Relaxed surfaces of Ni2Mn3Mg3O8 (C222)

Miller indices refer to the conventional cell with roughly a = 8.6 Å, b = 6.1 Å, c = 6.1 Å. A slab's termination, or an adsorbate's site, needn't be the most stable one. Unless it was free, the lattice is the bulk crystal's, which may come from another functional.

A (011) slab (18 Mg, 18 Mn, 12 Ni and 48 O atoms), relaxed in r2SCAN+U with the first 32 atoms held:
96
Lattice="8.5837 0 0 0.014 8.5942 0 0 0 25.1512" pbc="T T F"
Ni 2.152 0.01 11.508
Ni 6.453 0.01 11.499
O 2.153 2.144 11.508
Mn 4.293 2.144 11.512
O 6.443 2.104 11.508
Mn 0.006 2.174 11.517
Mg 2.163 4.308 11.504
Mn 6.464 4.308 11.495
O 0.069 4.392 11.512
O 4.26 4.385 11.498
Mg 0.026 6.459 11.519
O 2.162 6.472 11.511
Mg 4.297 6.454 11.498
O 6.455 6.511 11.513
O 4.308 8.52 11.452
O 0.03 8.528 11.553
Mn 4.313 0.014 13.641
O 2.109 0.091 13.644
Mg 2.147 2.16 13.644
O 2.157 4.226 13.598
Ni 4.316 4.311 13.645
Mg 0.013 0.014 13.65
O 6.503 0.099 13.658
O 0.012 2.178 13.657
O 4.304 2.218 13.659
Mg 6.459 2.165 13.665
O 6.463 4.234 13.699
Ni 0.016 4.311 13.654
O 0.017 6.444 13.654
Mn 2.156 6.445 13.658
O 4.306 6.404 13.653
Mn 6.453 6.474 13.663
O 2.147 2.087 7.234
Mn 4.299 2.122 7.174
O 6.443 2.131 7.228
Mn 8.576 2.106 7.166
Mn 2.166 4.305 7.201
O 4.342 4.367 7.228
O 8.561 4.361 7.215
O 2.162 6.503 7.18
O 6.45 6.465 7.186
O 8.588 8.521 7.207
Mg 6.451 4.311 7.285
Mg 4.317 6.471 7.286
Mg 8.585 6.459 7.267
O 4.317 8.534 7.285
Ni 2.177 8.572 7.305
Ni 6.446 8.565 7.306
O 0.007 2.206 9.346
O 4.299 2.169 9.344
Mg 6.434 2.156 9.347
O 6.444 4.223 9.325
Ni 0.025 4.294 9.339
Ni 4.298 4.293 9.346
Mn 0.014 0.018 9.36
Mg 4.297 0.022 9.368
O 2.209 0.089 9.385
O 6.39 0.083 9.374
Mg 2.162 2.166 9.36
O 2.165 4.232 9.398
O 4.304 6.441 9.374
Mn 6.443 6.437 9.364
O 8.593 6.398 9.374
Mn 2.157 6.458 9.361
Ni 2.16 0.006 15.808
Ni 6.455 0.007 15.817
Mn 0.006 2.139 15.812
O 2.156 2.11 15.786
Mn 4.303 2.175 15.808
O 6.45 2.154 15.789
Mn 2.176 4.326 15.777
Mg 6.461 4.328 15.789
O 4.372 4.398 15.783
O 8.551 4.388 15.772
Mg 0.011 6.466 15.803
O 2.169 6.512 15.825
Mg 4.322 6.467 15.816
O 6.459 6.474 15.82
O 0.023 8.53 15.755
O 4.328 8.537 15.826
Ni 0.016 4.291 17.85
Mn 0.022 0.03 17.94
Mg 4.31 0.032 17.869
O 2.203 0.085 17.938
O 6.419 0.081 17.927
Mg 2.174 2.183 17.894
Mg 6.443 2.187 17.88
O 2.181 4.25 17.943
O 6.449 4.248 17.876
Ni 4.317 4.292 17.856
O 0.02 6.399 17.928
O 4.312 6.446 17.935
O 0.019 2.221 17.989
O 4.309 2.184 17.979
Mn 2.169 6.445 18.009
Mn 6.449 6.418 17.993

A (100) slab (12 Mg, 12 Mn, 8 Ni and 32 O atoms), relaxed in r2SCAN+U with the first 32 atoms held:
64
Lattice="6.0661 0 0 0 6.0731 0 0 0 29.4998" pbc="T T F"
O 0.004 0.026 11.528
O 3.037 0.023 11.497
Mn 1.527 1.539 11.498
Mg 4.553 1.528 11.51
O 0.005 3.058 11.457
Mg 1.52 4.594 11.515
Mn 4.56 4.583 11.527
O 3.038 3.065 11.568
O 4.514 1.505 13.576
O 1.544 4.623 13.584
Ni 0.002 0.03 13.661
Mg 3.029 0.03 13.661
O 1.544 1.509 13.738
Ni 3.023 3.066 13.661
Mn 6.05 3.066 13.661
O 4.514 4.627 13.746
O 0.004 0.033 15.794
O 3.037 0.036 15.825
Mg 1.52 1.538 15.807
Mn 4.56 1.549 15.795
O 3.038 3.067 15.754
Mn 1.527 4.593 15.824
Mg 4.553 4.604 15.812
O 0.005 3.075 15.865
O 1.481 1.515 17.873
O 4.577 4.633 17.881
Ni 3.035 0.04 17.958
Mg 6.062 0.04 17.958
O 4.577 1.519 18.035
Mn 3.017 3.076 17.958
Ni 6.056 3.076 17.958
O 1.481 4.637 18.043
O 0.001 0.015 7.219
Mn 4.556 1.527 7.196
O 0.002 3.054 7.248
O 3.037 3.05 7.157
Mn 1.518 4.569 7.214
O 3.034 0.016 7.253
Mg 1.511 1.525 7.281
Mg 4.558 4.576 7.285
O 1.476 1.498 9.302
O 4.581 4.612 9.31
Ni 3.033 0.019 9.365
Mg 6.062 0.02 9.365
O 4.578 1.502 9.428
Mn 3.016 3.058 9.36
Ni 6.055 3.056 9.358
O 1.481 4.616 9.434
O 0.004 0.045 20.106
O 3.038 0.043 20.083
Mn 1.521 1.561 20.1
Mg 4.559 1.556 20.109
O 0.006 3.077 20.061
O 3.04 3.084 20.143
Mg 1.514 4.606 20.112
Mn 4.562 4.596 20.131
Mg 3.034 0.05 22.217
Ni 0.008 0.057 22.169
O 4.528 1.538 22.186
Ni 3.032 3.085 22.186
O 1.541 4.634 22.186
O 1.546 1.534 22.314
Mn 6.061 3.092 22.321
O 4.518 4.638 22.326
